Relaxed structures from a DFT study of these cases:
- W on In's site near the interface of amorphous Al2O3 on amorphous In3GaZn2O8
- W on In's site with added H near the interface of amorphous Al2O3 on amorphous In3GaZn2O8

They can include metastable forms and reference structures, such as a clean host or a free molecule. Learned potentials proposed many of the starting structures, and made any amorphous part.

A periodic cell (Al52Ga10In29O158WZn20, charge +2, net moment 1 μB), relaxed in HSE06:
270
Lattice="11 0 0 0 11 0 0 0 26.1985" pbc="T T T"
O 7.542 9.464 0.248
O 0.332 10.053 0.211
In 8.251 3.521 0.395
O 5.534 7.168 0.6
In 2.584 3.748 0.651
Zn 6.932 0.223 0.802
Zn 3.606 0.333 0.772
O 9.252 5.166 1.016
Ga 5.741 5.287 1.038
O 5.999 3.197 1.141
In 3.477 7.461 1.1
O 1.33 7.708 1.149
In 9.394 9.1 1.062
O 3.87 5.217 1.42
In 0.105 6.014 1.403
Zn 0.067 2.432 1.609
O 9.198 2.253 1.703
O 3.274 9.666 1.748
O 3.304 2.033 1.921
Zn 1.337 9.706 1.952
O 1.06 3.981 2.284
O 5.851 0.132 2.433
O 9.467 7.497 2.386
O 0.868 0.798 2.562
O 8.856 10.504 2.57
O 6.533 5.658 2.743
Zn 8.47 5.741 2.7
In 5.352 2.135 2.765
O 3.941 7.26 3.166
Zn 4.094 5.159 3.41
Ga 10.328 0.105 3.475
Ga 2.342 1.538 3.47
Zn 8.878 2.723 3.522
O 0.567 6.509 3.618
O 0.245 9.451 3.636
In 4.26 9.452 3.574
O 7.161 1.977 3.935
O 9.439 4.505 4.011
Ga 10.205 7.749 4.086
In 7.255 10.712 4.121
O 4.699 3.495 4.199
O 6.125 8.95 4.219
O 3.5 0.336 4.298
In 0.636 4.443 4.317
Zn 2.314 7.101 4.272
In 6.388 6.905 4.526
O 10.039 1.487 4.605
O 2.652 5.27 4.843
O 1.764 2.572 4.891
O 8.514 7.143 4.96
O 2.914 8.696 5.23
Zn 1.162 9.5 5.392
In 6.307 2.89 5.595
O 8.79 10.197 5.584
O 6.836 4.997 5.663
O 10.796 8.124 5.891
Zn 4.329 0.504 6.025
O 6.349 0.526 5.979
In 8.935 5.022 6.018
In 3.137 3.839 6.163
O 0.066 4.869 6.301
O 5.184 6.956 6.256
In 9.135 1.073 6.454
Zn 1.146 1.583 6.516
O 4.53 2.373 6.628
O 8.103 2.977 6.747
In 8.811 8.413 6.74
O 1.144 10.653 6.894
Zn 0.336 6.597 7.044
In 3.857 8.231 7.079
Zn 5.847 5.473 7.282
O 10.584 2.014 7.504
O 9.287 6.478 7.615
O 4.351 10.263 7.59
O 2.123 2.835 7.745
O 1.723 7.778 7.885
O 7.184 8.818 7.959
In 6.443 10.81 7.969
O 4.179 4.691 8.063
Ga 0.867 9.483 8.25
O 8.341 0.609 8.389
In 4.007 2.538 8.694
In 7.767 2.811 8.811
O 10.15 9.234 8.948
O 5.956 1.722 8.98
In 0.391 3.047 9.046
O 6.802 4.901 8.957
Zn 8.625 5.694 9.231
O 4.393 7.953 9.153
O 9.447 3.936 9.663
Zn 2.149 7.516 9.815
In 6.525 8.091 9.754
O 1.808 9.657 9.843
In 3.923 10.048 9.751
O 3.326 1.022 9.925
In 4.77 5.281 9.99
In 9.342 0.127 10.116
O 10.919 1.382 10.342
O 6.024 10.063 10.312
O 1.746 3.84 10.412
O 8.45 7.243 10.503
Ga 10.091 8.152 10.518
Zn 1.585 0.519 10.634
O 4.578 3.328 10.741
O 0.428 6.942 10.7
O 7.994 1.768 10.859
Zn 5.96 1.817 10.973
O 3.124 6.312 10.991
O 5.936 6.593 11.191
Ga 2.944 2.952 11.591
O 9.771 9.645 11.624
In 9.193 3.17 11.681
In 1.321 5.362 11.857
O 3.688 9.467 11.923
Zn 7.722 6.418 12.179
O 2.205 1.417 12.293
In 4.348 7.43 12.28
Zn 5.56 10.284 12.301
O 10.889 3.7 12.539
O 5.524 1.117 12.713
O 7.978 4.593 12.664
O 2.851 4.232 12.911
O 5.937 8.584 13.098
O 10.29 0.843 13.411
Ga 10.345 9.936 13.382
Ga 1.016 1.506 13.644
O 8.243 7.586 13.744
In 2.592 9.469 13.678
O 0.61 5.78 13.841
O 0.617 8.604 13.756
O 3.299 7.465 13.997
Ga 6.013 1.934 14.244
Al 10.937 4.214 14.208
O 5.734 3.762 14.266
Al 7.573 4.151 14.338
O 7.838 2.335 14.437
Zn 3.907 4.391 14.423
O 1.566 0.005 14.589
W 7.004 8.476 14.681
O 0.92 2.888 14.819
Al 0.678 7.177 14.847
O 6.59 10.282 14.885
O 9.392 9.956 14.952
O 9.427 4.452 15.087
In 9.225 1.065 15.358
O 7.26 5.594 15.437
O 3.126 9.322 15.745
O 10.166 7.245 15.83
Al 3.548 7.56 15.846
O 4.072 5.761 15.922
O 5.686 7.661 15.89
O 5.349 1.484 15.965
Al 8.954 5.944 15.989
O 1.859 6.794 16.1
O 3.054 3.505 16.286
Al 9.77 8.928 16.334
Al 1.909 10.491 16.31
Al 6.253 0.025 16.472
Al 5.764 5.781 16.453
Al 1.252 2.623 16.601
O 8.023 8.435 16.571
Al 2.349 5.161 16.706
O 10.425 2.055 16.773
O 7.919 0.382 16.913
O 2.096 1.12 16.906
O 0.329 9.684 16.918
Al 4.569 2.804 16.976
O 0.651 4.319 17.019
O 5.743 4.13 17.27
Al 9.814 3.602 17.431
O 5.522 9.761 17.438
O 8.902 5.171 17.577
Al 6.555 8.222 17.569
O 3.835 7.701 17.833
O 8.079 2.886 17.853
O 6.593 6.4 17.984
Al 7.283 4.434 18.149
O 2.611 10.224 18.201
Al 7.948 1.254 18.441
O 2.538 5.3 18.447
Al 4.085 9.348 18.36
O 4.214 1.988 18.466
Al 2.547 1.106 18.743
Al 0.844 9.617 18.672
O 1.447 2.589 18.767
Al 2.708 6.945 18.979
Al 1.12 4.379 19.139
O 6.464 0.603 19.152
O 10.235 3.509 19.21
O 1.337 8.001 19.163
O 6.85 8.518 19.29
O 10.156 9.107 19.259
O 9.356 0.904 19.43
O 0.827 0.222 19.534
Al 10.912 1.857 19.545
O 0.054 5.768 19.463
Al 7.218 6.783 19.751
O 7.503 4.767 19.887
Al 10.671 7.451 19.924
Al 5.073 1.539 19.992
Al 9.449 5.058 19.974
O 8.935 6.821 20.041
O 4.526 9.345 20.137
Al 6.369 9.979 20.322
Al 9.479 10.35 20.282
O 3.348 0.875 20.416
O 3.436 6.775 20.563
O 1.847 4.313 20.912
O 5.922 6.389 20.904
O 5.916 2.836 20.975
O 7.967 10.224 21.076
O 0.473 1.909 21.264
Al 4.822 7.765 21.328
O 5.566 0.367 21.382
Al 6.111 4.634 21.36
Al 0.964 0.196 21.474
O 2.069 9.82 21.539
Al 3.786 10.469 21.496
O 9.837 4.646 21.644
O 0.143 7.443 21.633
Al 2.939 5.504 21.671
O 10.423 10.405 21.735
O 6.162 8.807 21.96
Al 1.369 3.104 22.109
O 4.351 4.569 22.226
Al 6.508 1.678 22.323
Al 1.685 8.166 22.402
Al 0.097 5.77 22.541
O 3.611 8.292 22.586
O 8.163 2.302 22.701
Al 7.542 9.592 22.669
O 7.17 4.856 22.845
O 1.873 6.316 22.811
O 2.749 2.417 23.026
Al 8.813 4.112 22.991
O 0.629 4.06 23.34
O 3.969 10.922 23.292
O 1.008 0.419 23.424
Al 10.438 10.004 23.435
Al 4.131 3.391 23.532
O 8.963 8.91 23.473
O 7.006 0.093 23.559
O 5.571 2.378 23.695
O 9.789 5.892 23.767
Al 2.636 0.855 23.884
O 0.728 8.813 23.866
O 4.987 6.454 24.052
Al 6.527 5.772 24.239
Al 4.116 7.913 24.219
Al 8.553 1.53 24.271
Al 5.395 10.809 24.347
Al 9.22 7.386 24.418
O 9.825 0.326 24.564
O 9.34 3.357 24.608
O 7.524 7.126 24.837
O 5.358 9.105 24.811
Al 0.072 3.827 24.972
O 4.003 3.381 25.311
Al 0.52 0.588 25.364
O 2.791 8.039 25.352
O 2.334 0.587 25.554
O 7.451 1.791 25.65
Al 5.679 2.574 25.595
O 6.58 4.628 25.587
Al 0.994 8.401 25.626
O 5.179 0.757 25.836
O 10.239 7.767 25.795
Al 6.514 8.214 25.818
O 0.455 2.31 25.855
O 1.017 4.921 25.98

A periodic cell (Al52Ga10In29O158WZn20, charge +1), relaxed in HSE06:
270
Lattice="11 0 0 0 11 0 0 0 26.1985" pbc="T T T"
O 7.523 9.459 0.247
O 0.31 10.055 0.209
In 8.237 3.518 0.383
O 5.525 7.178 0.604
In 2.578 3.754 0.654
Zn 6.894 0.215 0.783
Zn 3.57 0.341 0.757
O 9.238 5.162 1.021
Ga 5.737 5.299 1.032
O 5.986 3.196 1.133
In 3.46 7.47 1.088
O 1.306 7.709 1.134
In 9.374 9.088 1.064
O 3.866 5.222 1.419
In 0.097 6.005 1.403
Zn 0.06 2.413 1.605
O 9.187 2.258 1.699
O 3.265 9.676 1.746
O 3.303 2.03 1.926
Zn 1.326 9.701 1.948
O 1.055 3.969 2.28
O 5.862 0.13 2.442
O 9.479 7.489 2.398
O 0.874 0.791 2.573
O 8.873 10.485 2.588
O 6.53 5.668 2.749
Zn 8.474 5.73 2.713
In 5.359 2.133 2.77
O 3.925 7.275 3.148
Zn 4.13 5.176 3.413
Ga 10.341 0.084 3.501
Ga 2.352 1.527 3.483
Zn 8.889 2.721 3.524
O 0.586 6.498 3.614
In 4.272 9.45 3.571
O 0.274 9.442 3.661
O 7.171 1.973 3.941
O 9.456 4.502 4.023
Ga 10.233 7.74 4.099
In 7.275 10.708 4.14
O 4.731 3.507 4.2
O 6.142 8.946 4.215
O 3.526 0.337 4.312
In 0.662 4.435 4.322
Zn 2.327 7.102 4.286
O 10.05 1.488 4.602
In 6.434 6.91 4.558
O 2.679 5.267 4.843
O 1.789 2.564 4.909
O 8.553 7.15 4.986
O 2.943 8.689 5.246
Zn 1.193 9.495 5.429
In 6.339 2.898 5.606
O 8.84 10.193 5.592
O 6.876 5.003 5.684
O 10.848 8.102 5.907
Zn 4.367 0.501 6.046
O 6.385 0.515 6.001
In 8.977 5.019 6.043
In 3.167 3.849 6.178
O 0.112 4.876 6.304
O 5.208 6.945 6.263
In 9.182 1.075 6.468
Zn 1.207 1.569 6.561
O 4.564 2.384 6.635
O 8.143 2.975 6.749
In 8.883 8.416 6.78
O 1.199 10.637 6.946
Zn 0.393 6.592 7.09
In 3.894 8.227 7.102
Zn 5.891 5.483 7.318
O 10.631 2.039 7.504
O 9.347 6.464 7.64
O 4.385 10.258 7.605
O 2.17 2.843 7.767
O 1.793 7.758 7.94
O 7.245 8.793 7.985
In 6.483 10.802 8.003
O 4.215 4.716 8.1
Ga 0.953 9.453 8.308
O 8.393 0.598 8.391
In 4.06 2.567 8.716
In 7.818 2.821 8.822
O 6.006 1.756 8.983
O 6.859 4.905 8.968
O 10.223 9.202 8.957
In 0.429 3.068 9.07
O 4.429 7.937 9.169
Zn 8.68 5.69 9.266
O 9.488 3.92 9.691
In 6.618 8.102 9.81
In 3.99 10.037 9.793
O 3.384 1.023 9.936
Zn 2.325 7.513 9.911
O 1.89 9.65 9.915
In 4.786 5.347 10.04
In 9.388 0.111 10.123
O 6.089 10.108 10.2
O 10.963 1.383 10.329
O 1.796 3.875 10.424
Zn 1.627 0.531 10.628
O 8.569 7.206 10.569
Ga 10.197 8.136 10.553
O 0.558 6.949 10.713
O 4.61 3.361 10.751
O 8.034 1.738 10.862
Zn 6.006 1.893 10.986
O 3.279 6.367 11.185
O 6.043 6.62 11.187
Ga 2.977 2.946 11.593
O 9.892 9.661 11.608
In 9.238 3.108 11.726
In 1.422 5.395 11.919
O 3.977 9.398 12.047
Zn 7.778 6.313 12.197
Zn 5.746 10.334 12.219
O 2.22 1.413 12.293
O 10.915 3.708 12.563
In 4.637 7.355 12.634
O 5.536 1.135 12.69
O 7.975 4.489 12.698
O 7.052 9.005 12.701
O 2.847 4.169 12.947
O 10.269 0.891 13.389
Ga 10.383 9.983 13.392
Ga 1.004 1.546 13.625
In 2.623 9.466 13.644
O 0.625 8.618 13.725
O 0.631 5.78 13.861
O 3.149 7.444 14.035
O 8.113 7.105 14.084
Ga 5.963 1.927 14.248
O 5.687 3.734 14.23
Al 10.905 4.24 14.236
Al 7.544 4.098 14.394
W 6.839 8.373 14.377
O 7.793 2.29 14.467
Zn 3.872 4.334 14.471
O 1.527 10.993 14.53
O 0.884 2.892 14.832
Al 0.716 7.198 14.842
O 9.361 9.972 14.92
O 6.319 10.076 14.921
O 9.397 4.477 15.135
In 9.209 1.059 15.364
O 7.155 5.351 15.631
O 3.096 9.337 15.74
O 10.196 7.258 15.784
O 3.981 5.732 15.919
Al 8.805 6.106 15.918
Al 3.507 7.563 15.871
O 5.618 7.614 15.864
O 5.28 1.463 15.954
O 1.819 6.818 16.166
O 2.998 3.479 16.302
Al 9.716 8.895 16.271
Al 1.848 10.48 16.267
Al 6.155 10.976 16.437
Al 5.65 5.757 16.491
O 8.015 8.266 16.507
Al 1.209 2.619 16.614
Al 2.3 5.161 16.706
O 10.377 2.078 16.771
O 7.826 0.357 16.857
O 2.027 1.095 16.887
O 0.274 9.687 16.886
Al 4.504 2.778 16.997
O 0.616 4.332 16.998
Al 9.766 3.697 17.317
O 5.607 4.118 17.365
Al 6.524 8.205 17.483
O 5.469 9.741 17.452
O 8.88 5.266 17.566
O 8.031 2.923 17.75
O 3.777 7.687 17.834
O 6.506 6.397 17.991
Al 7.246 4.485 18.06
O 2.56 10.211 18.204
Al 7.886 1.29 18.361
Al 4.032 9.329 18.353
O 4.141 1.924 18.46
O 2.489 5.286 18.45
Al 0.785 9.613 18.635
Al 2.479 1.077 18.73
O 1.4 2.587 18.73
Al 2.635 6.937 18.964
O 6.427 0.631 19.132
O 10.186 3.535 19.141
Al 1.053 4.38 19.113
O 1.278 8.008 19.159
O 6.82 8.529 19.234
O 10.104 9.118 19.245
O 9.29 0.925 19.37
O 0.764 0.228 19.496
Al 10.843 1.879 19.481
O 0.018 5.782 19.472
Al 7.169 6.798 19.711
O 7.455 4.761 19.841
Al 9.39 5.067 19.914
Al 10.61 7.464 19.913
Al 5.02 1.533 19.981
O 8.881 6.831 20.039
O 4.485 9.343 20.127
Al 9.431 10.38 20.242
Al 6.336 9.984 20.267
O 3.271 0.874 20.434
O 3.384 6.782 20.547
O 1.804 4.308 20.893
O 5.883 6.395 20.882
O 5.863 2.833 20.966
O 7.923 10.24 21.046
O 0.422 1.919 21.217
Al 6.091 4.637 21.31
Al 4.782 7.769 21.297
Al 0.931 0.206 21.416
O 5.518 0.362 21.36
O 2.022 9.816 21.527
Al 3.742 10.462 21.483
O 9.786 4.649 21.602
Al 2.897 5.499 21.645
O 0.089 7.46 21.625
O 10.38 10.434 21.701
O 6.128 8.801 21.938
Al 1.323 3.099 22.082
O 4.313 4.579 22.214
Al 6.468 1.677 22.3
Al 1.641 8.164 22.379
Al 0.046 5.77 22.494
O 3.577 8.289 22.572
Al 7.507 9.595 22.632
O 8.124 2.304 22.685
O 7.131 4.855 22.822
O 1.824 6.313 22.782
O 2.707 2.428 23.017
Al 8.78 4.117 22.962
O 0.577 4.052 23.315
O 3.93 10.919 23.282
O 0.967 0.43 23.401
O 8.932 8.922 23.444
Al 10.409 10.018 23.396
O 6.968 0.092 23.537
Al 4.1 3.396 23.514
O 5.535 2.371 23.684
O 9.749 5.896 23.737
Al 2.595 0.859 23.859
O 0.695 8.823 23.852
O 4.955 6.454 24.074
Al 6.5 5.772 24.219
Al 4.086 7.917 24.203
Al 8.522 1.533 24.251
Al 5.361 10.813 24.328
Al 9.194 7.397 24.386
O 9.791 0.326 24.547
O 9.307 3.362 24.591
O 7.499 7.132 24.814
O 5.329 9.11 24.802
Al 0.046 3.82 24.954
Al 0.485 0.585 25.345
O 3.981 3.384 25.302
O 2.764 8.047 25.342
O 2.302 0.591 25.534
O 7.425 1.79 25.637
Al 5.654 2.574 25.583
O 6.567 4.636 25.58
Al 0.962 8.407 25.61
O 5.154 0.754 25.828
O 0.413 2.301 25.845
O 10.207 7.771 25.776
Al 6.492 8.216 25.799
O 0.997 4.907 25.972

A periodic cell (Al52Ga10In29O158WZn20, net moment 1 μB), relaxed in HSE06:
270
Lattice="11 0 0 0 11 0 0 0 26.1985" pbc="T T T"
O 7.534 9.465 0.226
O 0.321 10.056 0.194
In 8.23 3.533 0.382
In 2.577 3.751 0.643
O 5.521 7.179 0.582
Zn 6.928 0.227 0.789
Zn 3.586 0.34 0.761
O 9.24 5.176 0.999
Ga 5.731 5.3 1.022
O 5.985 3.197 1.117
In 3.46 7.472 1.086
O 1.306 7.71 1.125
In 9.381 9.092 1.055
O 3.861 5.225 1.401
In 0.102 6.002 1.404
Zn 0.052 2.421 1.601
O 9.179 2.269 1.69
O 3.261 9.672 1.736
O 3.289 2.035 1.91
Zn 1.322 9.707 1.948
O 1.046 3.98 2.265
O 5.855 0.14 2.414
O 9.465 7.497 2.384
O 0.859 0.797 2.558
O 8.857 10.503 2.556
O 6.528 5.665 2.723
Zn 8.469 5.739 2.699
In 5.351 2.137 2.757
O 3.91 7.268 3.144
Zn 4.108 5.173 3.404
Ga 10.322 0.09 3.488
Ga 2.337 1.538 3.473
Zn 8.871 2.721 3.522
O 0.562 6.5 3.601
O 0.25 9.446 3.644
In 4.242 9.442 3.58
O 7.156 1.974 3.935
O 9.439 4.505 4.005
Ga 10.206 7.742 4.094
In 7.248 10.713 4.129
O 4.715 3.506 4.174
O 6.126 8.943 4.183
O 3.505 0.338 4.289
In 0.639 4.434 4.314
Zn 2.302 7.101 4.282
In 6.406 6.905 4.542
O 10.037 1.489 4.595
O 2.654 5.266 4.822
O 1.767 2.569 4.899
O 8.527 7.146 4.967
O 2.908 8.691 5.234
Zn 1.158 9.498 5.425
In 6.304 2.899 5.6
O 8.806 10.192 5.574
O 6.844 5.005 5.668
O 10.812 8.106 5.898
Zn 4.325 0.512 6.032
O 6.343 0.518 5.986
In 8.948 5.011 6.031
In 3.124 3.878 6.197
O 0.087 4.874 6.295
O 5.181 6.957 6.252
In 9.152 1.071 6.459
Zn 1.176 1.575 6.549
O 4.518 2.393 6.618
O 8.12 2.977 6.732
In 8.831 8.413 6.77
O 1.149 10.64 6.94
Zn 0.348 6.592 7.087
In 3.853 8.22 7.101
Zn 5.871 5.498 7.309
O 10.6 2.028 7.504
O 9.311 6.463 7.626
O 4.328 10.265 7.583
O 2.13 2.849 7.771
O 1.741 7.761 7.939
O 7.207 8.805 7.998
In 6.441 10.811 7.994
O 4.176 4.725 8.075
Ga 0.89 9.455 8.3
O 8.354 0.614 8.387
In 4.028 2.57 8.704
In 7.795 2.827 8.811
O 5.971 1.768 8.968
O 6.827 4.896 8.96
O 10.17 9.198 8.974
In 0.391 3.063 9.067
O 4.371 7.943 9.18
Zn 8.639 5.696 9.253
O 9.469 3.933 9.71
In 3.91 10.061 9.739
In 6.565 8.132 9.842
Zn 2.255 7.514 9.903
O 1.823 9.665 9.91
O 3.315 1.058 9.952
In 4.754 5.358 10.012
In 9.329 0.093 10.126
O 5.997 10.151 10.166
O 10.886 1.395 10.361
O 1.757 3.832 10.453
Zn 1.554 0.532 10.642
O 8.515 7.193 10.572
Ga 10.147 8.116 10.563
O 4.587 3.374 10.737
O 0.509 6.926 10.732
O 7.997 1.754 10.875
Zn 5.999 1.947 10.976
O 3.216 6.353 11.168
O 5.986 6.602 11.206
Ga 2.972 2.893 11.589
O 9.821 9.635 11.63
In 9.254 3.09 11.724
In 1.406 5.345 11.915
O 3.891 9.417 12.037
Zn 7.727 6.257 12.169
Zn 5.606 10.434 12.154
O 2.192 1.375 12.31
In 4.508 7.359 12.586
O 6.888 9.059 12.565
O 5.501 1.221 12.707
O 10.927 3.565 12.656
O 8.102 4.511 12.806
O 2.878 4.136 12.945
O 10.256 0.836 13.442
Ga 10.32 9.937 13.405
Ga 0.974 1.554 13.637
In 2.581 9.513 13.643
O 0.613 8.627 13.712
O 0.618 5.727 13.837
O 7.985 7.197 13.999
O 3.024 7.444 14.038
W 6.695 8.401 14.227
Ga 6.013 1.974 14.262
O 5.771 3.79 14.311
Al 10.91 4.2 14.3
O 7.839 2.289 14.519
Al 7.656 4.116 14.499
Zn 3.918 4.327 14.456
O 1.543 0.021 14.582
Al 0.805 7.168 14.772
O 0.921 2.872 14.886
O 6.32 10.095 14.896
O 9.353 9.915 14.98
O 9.466 4.391 15.33
In 9.245 1.02 15.404
O 7.269 5.402 15.705
O 10.274 7.221 15.713
O 3.139 9.336 15.734
O 5.725 7.621 15.828
O 4.03 5.76 15.895
Al 3.481 7.558 15.873
O 5.314 1.469 15.96
Al 8.831 6.242 16.172
O 1.83 6.783 16.175
O 3.05 3.487 16.303
Al 9.825 8.841 16.293
Al 1.902 10.484 16.287
Al 6.176 10.971 16.421
Al 5.699 5.772 16.479
Al 1.25 2.6 16.653
Al 2.345 5.145 16.713
O 10.421 2.034 16.824
O 8.262 8.056 16.768
O 7.841 0.332 16.873
O 2.1 1.093 16.913
O 0.345 9.667 16.906
Al 4.543 2.779 17.002
O 0.667 4.319 17.03
Al 9.788 3.695 17.261
O 5.638 4.129 17.354
O 5.539 9.708 17.441
Al 6.638 8.196 17.497
O 8.045 2.917 17.741
O 8.925 5.26 17.712
O 3.793 7.68 17.814
O 6.508 6.401 18.012
Al 7.255 4.47 18.089
O 2.621 10.202 18.218
Al 4.092 9.311 18.345
Al 7.908 1.284 18.365
O 4.185 1.936 18.473
O 2.535 5.278 18.456
Al 2.526 1.074 18.745
O 1.446 2.582 18.733
Al 0.839 9.609 18.657
Al 2.668 6.931 18.964
O 6.452 0.623 19.142
O 10.223 3.526 19.122
Al 1.071 4.377 19.09
O 1.316 8.002 19.172
O 6.85 8.529 19.259
O 10.153 9.122 19.263
O 9.313 0.916 19.37
O 0.805 0.23 19.49
Al 10.87 1.875 19.454
O 0.053 5.791 19.462
Al 7.19 6.796 19.732
O 7.451 4.753 19.86
Al 9.416 5.067 19.857
Al 10.634 7.463 19.916
Al 5.051 1.528 19.992
O 8.904 6.829 20.045
O 4.516 9.336 20.127
Al 9.452 10.377 20.247
Al 6.36 9.981 20.281
O 3.303 0.872 20.442
O 3.417 6.78 20.547
O 1.819 4.31 20.886
O 5.906 6.397 20.901
O 5.886 2.825 20.975
O 7.947 10.242 21.056
O 0.44 1.919 21.202
Al 6.112 4.631 21.311
Al 4.807 7.766 21.309
Al 0.95 0.212 21.415
O 5.541 0.354 21.367
O 2.036 9.816 21.517
Al 3.761 10.451 21.486
O 9.801 4.654 21.57
Al 2.915 5.495 21.636
O 0.103 7.464 21.627
O 10.401 10.439 21.702
O 6.149 8.802 21.95
Al 1.332 3.102 22.069
O 4.33 4.573 22.203
Al 6.492 1.669 22.308
Al 1.656 8.167 22.376
Al 0.058 5.768 22.472
O 3.591 8.304 22.567
Al 7.524 9.601 22.642
O 8.146 2.304 22.679
O 7.149 4.853 22.82
O 1.841 6.313 22.77
Al 8.804 4.13 22.942
O 2.717 2.432 23.008
O 0.58 4.052 23.302
O 3.942 10.923 23.28
O 0.985 0.434 23.394
O 8.952 8.928 23.443
Al 10.428 10.026 23.397
O 6.977 0.093 23.537
Al 4.113 3.394 23.505
O 5.548 2.372 23.679
O 9.755 5.897 23.713
O 0.713 8.829 23.846
Al 2.611 0.867 23.858
O 4.967 6.46 24.04
Al 6.509 5.776 24.209
Al 4.096 7.92 24.199
Al 8.554 1.561 24.255
Al 5.372 10.815 24.328
Al 9.204 7.396 24.377
O 9.809 0.338 24.541
O 9.318 3.371 24.582
O 7.507 7.137 24.801
O 5.335 9.112 24.797
Al 0.055 3.826 24.946
Al 0.502 0.59 25.346
O 3.987 3.386 25.288
O 2.771 8.041 25.332
O 2.317 0.599 25.531
O 7.439 1.797 25.627
Al 5.66 2.571 25.576
O 6.567 4.644 25.568
Al 0.971 8.407 25.605
O 5.161 0.758 25.82
O 0.422 2.308 25.837
O 10.216 7.774 25.761
Al 6.501 8.22 25.793
O 1.004 4.916 25.956
